Relaxed structures: P21/c Pd7Se2(001) on P63/mmc Be(0001)

3 cells of Pd7Se2(001) on 20 of Be(0001), with [1-10] along [1-100]; the film is strained by +2.1% and −3.2% in the plane and +1.0% along its normal. The learned potential PET-MAD placed the film on the substrate, for up to three pairs of terminations. DFT then relaxed up to 6 Å on each side of the interface, with the rest of the substrate held and the rest of the film rigid, and the same atoms of each slab alone.

The interface (120 Be, 63 Pd and 18 Se atoms), relaxed in r2SCAN+rVV10:
201
Lattice="0 7.8338 0 -11.3071 -3.9169 0 0 0 38.4" pbc="T T F"
Be -9.046 -2.61 7.112
Be -10.177 -0.652 7.112
Be -7.916 -0.652 7.112
Be -5.654 -0.652 7.112
Be -3.393 -0.652 7.112
Be -9.046 1.306 7.112
Be -6.785 1.306 7.112
Be -4.524 1.306 7.112
Be -2.262 1.306 7.112
Be -0.001 1.306 7.112
Be -10.177 3.265 7.112
Be -7.916 3.265 7.112
Be -5.654 3.265 7.112
Be -3.393 3.265 7.112
Be -1.132 3.265 7.112
Be -6.785 5.223 7.112
Be -4.524 5.223 7.112
Be -2.262 5.223 7.112
Be -0.001 5.223 7.112
Be -1.132 7.182 7.112
Be -10.176 -3.261 8.942
Be -9.046 -1.302 8.942
Be -6.784 -1.302 8.942
Be -4.523 -1.302 8.942
Be -10.176 0.656 8.942
Be -7.915 0.656 8.942
Be -5.654 0.656 8.942
Be -3.392 0.656 8.942
Be -1.131 0.656 8.942
Be -9.046 2.614 8.942
Be -6.784 2.614 8.942
Be -4.523 2.614 8.942
Be -2.261 2.614 8.942
Be 0 2.614 8.942
Be -7.915 4.573 8.942
Be -5.654 4.573 8.942
Be -3.392 4.573 8.942
Be -1.131 4.573 8.942
Be -2.261 6.531 8.942
Be 0 6.531 8.942
Be -11.304 -2.61 10.727
Be -9.043 -2.61 10.727
Be -10.174 -0.651 10.727
Be -7.912 -0.651 10.727
Be -5.651 -0.651 10.727
Be -3.389 -0.651 10.727
Be -11.304 1.307 10.727
Be -9.043 1.307 10.727
Be -6.781 1.307 10.727
Be -4.52 1.307 10.727
Be -2.259 1.307 10.727
Be -10.174 3.266 10.727
Be -7.912 3.266 10.727
Be -5.651 3.266 10.727
Be -3.389 3.266 10.727
Be -1.128 3.266 10.727
Be -6.781 5.224 10.727
Be -4.52 5.224 10.727
Be -2.259 5.224 10.727
Be -1.128 7.183 10.727
Be -10.182 -3.264 12.535
Be -9.045 -1.313 12.532
Be -6.782 -1.308 12.536
Be -4.52 -1.303 12.521
Be -7.912 0.639 12.518
Be -5.658 0.64 12.524
Be -10.172 0.651 12.496
Be -3.388 0.658 12.509
Be -1.13 0.659 12.533
Be -11.3 2.622 12.522
Be -9.044 2.617 12.53
Be -6.784 2.606 12.508
Be -4.518 2.611 12.507
Be -2.26 2.613 12.538
Be -0.007 2.611 12.521
Be -7.914 4.572 12.518
Be -5.648 4.576 12.518
Be -3.386 4.572 12.507
Be -1.133 4.569 12.533
Be -2.253 6.531 12.525
Be -9.059 -2.61 14.349
Be -10.182 -0.66 14.265
Be -3.378 -0.648 14.284
Be -9.017 1.315 14.281
Be -6.807 1.3 14.317
Be -4.562 1.292 14.287
Be -2.269 1.323 14.341
Be -0.005 1.315 14.349
Be -7.908 3.264 14.293
Be -5.657 3.266 14.266
Be -3.402 3.262 14.275
Be -6.774 5.205 14.32
Be -4.502 5.222 14.311
Be -0.003 5.228 14.262
Be -2.248 5.269 14.333
Be -1.101 7.213 14.343
Be -7.919 -0.673 14.369
Be -5.672 -0.671 14.354
Be -10.152 3.249 14.36
Be -1.192 3.29 14.418
Be -10.133 0.65 15.858
Be -3.527 0.634 15.971
Be -4.517 2.554 15.97
Be -4.465 -1.35 16.138
Be -11.227 2.572 16.094
Be -6.765 2.734 16.071
Be -0.017 2.725 16.118
Be -5.502 4.537 16.07
Be -7.971 4.564 16.073
Be -3.333 4.573 16.069
Be -10.178 -3.322 16.188
Be -9.165 -1.36 16.174
Be -7.954 0.613 16.18
Be -5.722 0.679 16.174
Be -2.215 6.669 16.152
Be -6.794 -1.375 16.291
Be -1.063 0.719 16.294
Be -8.998 2.558 16.299
Be -1.115 4.648 16.258
Be -2.277 2.629 16.395
Pd -10.604 0.665 17.895
Pd -2.735 0.786 17.917
Pd -4.048 3.362 17.928
Pd -6.684 4.534 17.916
Pd -7.226 1.776 17.99
Pd -3.073 5.849 18.012
Pd -10.905 -2.131 18.061
Pd -8.227 -0.797 18.125
Pd -5.478 -0.591 18.061
Pd -0.455 7.088 18.136
Se -8.821 -2.971 19.358
Se -5.043 1.649 19.432
Se -1.223 5.026 19.454
Pd -9.377 2.472 19.587
Pd -1.994 2.675 19.632
Se -5.348 5.402 20.219
Pd -3.717 -0.365 20.271
Pd -10.866 -0.529 20.388
Pd -6.827 3.375 20.459
Se -1.573 0.58 21.019
Se -8.87 0.532 21.128
Pd -3.086 4.858 21.116
Pd -10.451 -3.12 21.16
Pd -6.484 0.672 21.166
Pd -7.719 -2.002 21.497
Pd -0.209 5.933 21.547
Pd -4.019 2.226 21.643
Pd -5.075 -1.39 22.423
Pd -8.835 2.614 22.367
Pd -1.325 2.601 22.377
Pd -9.908 -0.786 23.028
Pd -2.385 -0.751 22.963
Pd -6.166 3.13 23.1
Se -8.934 -3.051 23.48
Se -5.165 0.866 23.48
Se -1.396 4.782 23.48
Pd -7.566 0.429 23.774
Pd -0.028 0.429 23.774
Pd -3.797 4.346 23.774
Pd -6.76 -2.279 24.313
Pd -10.529 1.638 24.313
Pd -2.991 1.638 24.313
Pd -4.379 -0.86 25.127
Pd -8.148 3.057 25.127
Pd -0.61 3.057 25.127
Pd -9.3 -1.699 25.686
Pd -5.531 2.217 25.686
Pd -1.762 6.134 25.686
Se -8.858 0.776 25.931
Se -1.32 0.776 25.931
Se -5.089 4.693 25.931
Pd -6.559 -0.258 26.572
Pd -10.328 3.659 26.572
Pd -2.79 3.659 26.572
Pd -11.053 0.983 27.129
Pd -3.515 0.983 27.129
Pd -7.284 4.9 27.129
Pd -7.721 2.131 27.642
Pd -0.183 2.131 27.642
Pd -3.952 6.048 27.642
Pd -8.876 -0.54 28.155
Pd -5.107 3.377 28.155
Pd -1.338 7.294 28.155
Se -9.293 -3.117 28.603
Se -5.524 0.8 28.603
Se -1.755 4.717 28.603
Pd -6.165 -1.55 29.401
Pd -9.934 2.367 29.401
Pd -2.396 2.367 29.401
Pd -11.216 -0.148 29.892
Pd -3.678 -0.148 29.892
Pd -7.447 3.768 29.892
Pd -11.192 -2.953 30.135
Pd -7.423 0.963 30.135
Pd -3.654 4.88 30.135
Pd -8.771 -1.52 30.636
Pd -5.002 2.397 30.636
Pd -1.233 6.314 30.636
Se -9.495 0.761 31.312
Se -1.957 0.761 31.312
Se -5.726 4.678 31.312

The strained slab of P21/c Pd7Se2(001) alone (63 Pd and 18 Se atoms), relaxed in r2SCAN+rVV10:
81
Lattice="0 7.8338 0 -11.3071 -3.9169 0 0 0 26.88" pbc="T T F"
Se -5.331 0.452 6.678
Se -9.095 4.368 6.684
Se -1.546 4.365 6.685
Pd -10.459 0.539 6.968
Pd -2.938 0.523 6.97
Pd -6.702 4.452 6.971
Pd -7.571 1.196 7.612
Pd -0.03 1.201 7.605
Pd -3.791 5.122 7.6
Pd -8.782 -1.471 8.012
Pd -5.015 2.446 8.008
Pd -1.24 6.363 8.011
Pd -5.981 -1.119 8.383
Pd -9.749 2.798 8.387
Pd -2.218 2.794 8.38
Pd -11.154 -0.154 9.401
Pd -3.611 -0.149 9.413
Pd -7.374 3.756 9.411
Se -8.856 0.562 9.626
Se -1.314 0.568 9.614
Se -5.08 4.49 9.604
Pd -10.175 -2.922 10.127
Pd -6.403 0.991 10.129
Pd -2.634 4.911 10.125
Pd -7.747 -1.595 10.598
Pd -3.982 2.336 10.599
Pd -0.211 6.246 10.6
Pd -5.087 -1.415 11.226
Pd -8.857 2.505 11.226
Pd -1.319 2.505 11.224
Pd -10.003 -0.702 11.924
Pd -2.466 -0.706 11.931
Pd -6.236 3.209 11.934
Se -8.965 -3.034 12.356
Se -5.196 0.883 12.356
Se -1.427 4.8 12.356
Pd -7.597 0.446 12.65
Pd -0.059 0.446 12.65
Pd -3.828 4.363 12.65
Pd -6.791 -2.261 13.189
Pd -10.56 1.656 13.189
Pd -3.022 1.656 13.189
Pd -4.41 -0.843 14.003
Pd -8.179 3.074 14.003
Pd -0.641 3.074 14.003
Pd -9.332 -1.682 14.562
Pd -5.563 2.235 14.562
Pd -1.794 6.152 14.562
Se -8.889 0.793 14.807
Se -1.351 0.793 14.807
Se -5.12 4.71 14.807
Pd -6.591 -0.241 15.447
Pd -10.36 3.676 15.447
Pd -2.822 3.676 15.447
Pd -11.085 1 16.005
Pd -3.547 1.001 16.005
Pd -7.316 4.917 16.005
Pd -7.753 2.148 16.517
Pd -0.215 2.148 16.517
Pd -3.984 6.065 16.517
Pd -8.908 -0.523 17.031
Pd -5.139 3.394 17.031
Pd -1.37 7.311 17.031
Se -9.324 -3.1 17.479
Se -5.555 0.817 17.479
Se -1.786 4.734 17.479
Pd -6.196 -1.532 18.276
Pd -9.966 2.385 18.276
Pd -2.428 2.385 18.276
Pd -11.248 -0.131 18.768
Pd -3.71 -0.131 18.768
Pd -7.479 3.786 18.768
Pd -11.224 -2.936 19.011
Pd -7.455 0.981 19.011
Pd -3.686 4.898 19.011
Pd -8.803 -1.503 19.511
Pd -5.034 2.414 19.511
Pd -1.265 6.331 19.511
Se -9.527 0.779 20.188
Se -1.989 0.779 20.188
Se -5.758 4.695 20.188

The interface (120 Be, 63 Pd and 18 Se atoms), relaxed in r2SCAN+rVV10:
201
Lattice="0 7.8338 0 -11.3071 -3.9169 0 0 0 38.4" pbc="T T F"
Be -9.046 -2.61 7.273
Be -10.177 -0.652 7.273
Be -7.916 -0.652 7.273
Be -5.654 -0.652 7.273
Be -3.393 -0.652 7.273
Be -9.046 1.306 7.273
Be -6.785 1.306 7.273
Be -4.524 1.306 7.273
Be -2.262 1.306 7.273
Be -0.001 1.306 7.273
Be -10.177 3.265 7.273
Be -7.916 3.265 7.273
Be -5.654 3.265 7.273
Be -3.393 3.265 7.273
Be -1.132 3.265 7.273
Be -6.785 5.223 7.273
Be -4.524 5.223 7.273
Be -2.262 5.223 7.273
Be -0.001 5.223 7.273
Be -1.132 7.182 7.273
Be -10.176 -3.261 9.104
Be -9.046 -1.302 9.104
Be -6.784 -1.302 9.104
Be -4.523 -1.302 9.104
Be -10.176 0.656 9.104
Be -7.915 0.656 9.104
Be -5.654 0.656 9.104
Be -3.392 0.656 9.104
Be -1.131 0.656 9.104
Be -9.046 2.614 9.104
Be -6.784 2.614 9.104
Be -4.523 2.614 9.104
Be -2.261 2.614 9.104
Be 0 2.614 9.104
Be -7.915 4.573 9.104
Be -5.654 4.573 9.104
Be -3.392 4.573 9.104
Be -1.131 4.573 9.104
Be -2.261 6.531 9.104
Be 0 6.531 9.104
Be -11.304 -2.61 10.889
Be -9.043 -2.61 10.889
Be -10.174 -0.651 10.889
Be -7.912 -0.651 10.889
Be -5.651 -0.651 10.889
Be -3.389 -0.651 10.889
Be -11.304 1.307 10.889
Be -9.043 1.307 10.889
Be -6.781 1.307 10.889
Be -4.52 1.307 10.889
Be -2.259 1.307 10.889
Be -10.174 3.266 10.889
Be -7.912 3.266 10.889
Be -5.651 3.266 10.889
Be -3.389 3.266 10.889
Be -1.128 3.266 10.889
Be -6.781 5.224 10.889
Be -4.52 5.224 10.889
Be -2.259 5.224 10.889
Be -1.128 7.183 10.889
Be -10.178 -3.265 12.677
Be -9.047 -1.304 12.681
Be -6.782 -1.3 12.689
Be -4.52 -1.303 12.694
Be -5.656 0.647 12.693
Be -3.39 0.644 12.69
Be -1.129 0.647 12.68
Be -10.174 0.653 12.678
Be -7.913 0.65 12.678
Be -11.306 2.611 12.674
Be -9.039 2.611 12.682
Be -6.782 2.609 12.677
Be -4.523 2.601 12.664
Be -2.255 2.604 12.678
Be -0.002 2.609 12.676
Be -7.911 4.576 12.704
Be -5.652 4.576 12.673
Be -3.396 4.575 12.663
Be -1.13 4.577 12.701
Be -2.26 6.533 12.681
Be -9.039 1.306 14.448
Be -0.022 1.308 14.444
Be -5.647 3.282 14.42
Be -3.394 3.265 14.401
Be -9.059 -2.607 14.472
Be -5.667 -0.657 14.524
Be -3.382 -0.667 14.522
Be -10.19 -0.643 14.458
Be -7.928 -0.644 14.471
Be -6.793 1.313 14.469
Be -4.535 1.293 14.466
Be -2.255 1.295 14.466
Be -10.172 3.253 14.458
Be -7.896 3.271 14.498
Be -1.154 3.285 14.499
Be -6.784 5.235 14.498
Be -4.534 5.228 14.454
Be -2.263 5.238 14.461
Be -0.009 5.233 14.48
Be -1.115 7.189 14.47
Be -4.502 2.599 16.066
Be -10.206 -3.29 16.175
Be -9.15 -1.323 16.201
Be -10.169 0.646 16.215
Be -11.215 2.581 16.224
Be -8.998 2.61 16.219
Be -2.313 2.634 16.193
Be -0.023 2.634 16.223
Be -3.457 4.511 16.164
Be -4.48 -1.352 16.341
Be -6.803 -1.287 16.309
Be -7.98 0.631 16.329
Be -5.667 0.667 16.278
Be -3.389 0.655 16.281
Be -6.708 2.649 16.291
Be -5.649 4.595 16.29
Be -7.915 4.654 16.323
Be -2.241 6.558 16.295
Be -1.117 0.676 16.39
Be -1.134 4.663 16.416
Pd -10.796 -2.391 18.147
Pd -4.779 3.268 18.07
Pd -2.982 5.338 18.132
Pd -8.265 -1.078 18.189
Pd -6.922 1.36 18.188
Pd -9.675 1.722 18.162
Pd -2.424 1.668 18.234
Pd -0.821 6.975 18.173
Pd -5.669 -1.939 18.286
Se -8.595 4.053 18.435
Se -4.59 0.392 18.456
Se -0.974 3.696 18.525
Pd -10.3 -0.273 19.944
Pd -6.672 3.696 19.933
Pd -2.832 -0.395 20.03
Se -4.344 4.385 20.546
Pd -9.413 -2.928 20.642
Se -0.595 0.46 20.579
Se -8.112 0.591 20.59
Pd -1.827 4.791 20.642
Pd -5.616 0.984 20.667
Pd -6.97 -1.59 20.879
Pd -10.708 2.258 20.875
Pd -3.145 2.208 20.989
Pd -0.534 2.545 21.85
Pd -4.378 -1.393 21.861
Pd -8.13 2.635 21.881
Pd -9.151 -0.727 22.521
Pd -5.395 3.182 22.489
Pd -1.611 7.055 22.524
Se -4.369 0.869 22.969
Se -0.592 4.783 22.975
Se -8.139 4.851 22.968
Pd -10.536 -3.492 23.254
Pd -6.767 0.425 23.254
Pd -2.998 4.342 23.254
Pd -9.73 1.634 23.792
Pd -2.192 1.634 23.792
Pd -5.961 5.551 23.792
Pd -11.118 -0.864 24.606
Pd -3.58 -0.864 24.606
Pd -7.349 3.053 24.606
Pd -8.502 -1.703 25.165
Pd -4.732 2.214 25.165
Pd -0.963 6.13 25.165
Se -8.059 0.772 25.41
Se -0.521 0.772 25.41
Se -4.29 4.689 25.41
Pd -5.909 -0.342 25.928
Pd -9.678 3.575 25.928
Pd -2.14 3.575 25.928
Pd -10.339 0.873 26.578
Pd -2.801 0.873 26.578
Pd -6.57 4.79 26.578
Pd -10.518 -1.845 27.151
Pd -6.749 2.072 27.151
Pd -2.98 5.989 27.151
Pd -8.07 -0.45 27.686
Pd -4.301 3.466 27.686
Pd -0.532 7.383 27.686
Se -4.71 0.876 28.2
Se -8.479 4.793 28.2
Se -0.941 4.793 28.2
Pd -5.375 -1.465 28.405
Pd -9.144 2.452 28.405
Pd -1.606 2.452 28.405
Pd -10.227 -0.067 29.453
Pd -2.689 -0.067 29.453
Pd -6.458 3.85 29.453
Pd -10.426 -2.907 29.777
Pd -6.657 1.01 29.777
Pd -2.888 4.927 29.777
Pd -7.768 -1.619 30.155
Pd -3.999 2.298 30.155
Pd -0.23 6.215 30.155
Pd -5.017 -1.07 30.933
Pd -8.786 2.846 30.933
Pd -1.248 2.846 30.933
Se -8.591 0.467 31.183
Se -1.053 0.467 31.183
Se -4.822 4.384 31.183

The strained slab of P21/c Pd7Se2(001) alone (63 Pd and 18 Se atoms), relaxed in r2SCAN+rVV10:
81
Lattice="0 7.8338 0 -11.3071 -3.9169 0 0 0 26.88" pbc="T T F"
Se -4.5 0.332 6.704
Se -8.265 4.252 6.705
Se -0.725 4.255 6.703
Pd -10.556 -2.863 7.324
Pd -6.789 1.053 7.324
Pd -3.017 4.967 7.326
Pd -8.152 -1.485 7.884
Pd -4.383 2.429 7.882
Pd -0.614 6.35 7.885
Pd -5.429 -1.468 8.059
Pd -9.199 2.454 8.061
Pd -1.661 2.458 8.059
Pd -10.579 -0.194 8.648
Pd -3.043 -0.198 8.646
Pd -6.809 3.721 8.648
Se -8.271 0.528 9.306
Se -0.737 0.532 9.302
Se -4.502 4.441 9.308
Pd -9.55 -3.071 9.817
Pd -5.78 0.844 9.817
Pd -2.009 4.764 9.819
Pd -6.997 -1.863 10.334
Pd -10.766 2.057 10.335
Pd -3.227 2.055 10.332
Pd -4.307 -1.41 10.844
Pd -8.075 2.507 10.845
Pd -0.537 2.508 10.845
Pd -9.251 -0.613 11.329
Pd -5.482 3.302 11.332
Pd -1.713 7.224 11.325
Se -4.473 0.808 12.023
Se -8.242 4.725 12.023
Se -0.704 4.726 12.024
Pd -10.611 -3.52 12.3
Pd -6.842 0.397 12.3
Pd -3.073 4.314 12.3
Pd -9.805 1.606 12.839
Pd -2.267 1.607 12.839
Pd -6.036 5.523 12.839
Pd -11.193 -0.892 13.652
Pd -3.655 -0.892 13.652
Pd -7.423 3.025 13.652
Pd -8.576 -1.731 14.211
Pd -4.807 2.186 14.211
Pd -1.038 6.103 14.211
Se -8.134 0.744 14.457
Se -0.596 0.744 14.457
Se -4.364 4.661 14.457
Pd -5.983 -0.369 14.974
Pd -9.752 3.547 14.974
Pd -2.214 3.547 14.974
Pd -10.413 0.846 15.624
Pd -2.875 0.846 15.624
Pd -6.644 4.762 15.624
Pd -10.592 -1.873 16.198
Pd -6.823 2.044 16.198
Pd -3.054 5.961 16.198
Pd -8.144 -0.478 16.732
Pd -4.375 3.439 16.732
Pd -0.606 7.355 16.732
Se -4.784 0.848 17.246
Se -8.553 4.765 17.246
Se -1.015 4.765 17.246
Pd -5.449 -1.492 17.451
Pd -9.218 2.424 17.451
Pd -1.68 2.424 17.451
Pd -10.302 -0.095 18.499
Pd -2.764 -0.095 18.499
Pd -6.533 3.822 18.499
Pd -10.5 -2.935 18.823
Pd -6.731 0.982 18.823
Pd -2.962 4.899 18.823
Pd -7.842 -1.647 19.201
Pd -4.073 2.27 19.201
Pd -0.304 6.187 19.201
Pd -5.091 -1.098 19.979
Pd -8.86 2.819 19.979
Pd -1.322 2.819 19.979
Se -8.666 0.439 20.229
Se -1.128 0.439 20.229
Se -4.897 4.356 20.229
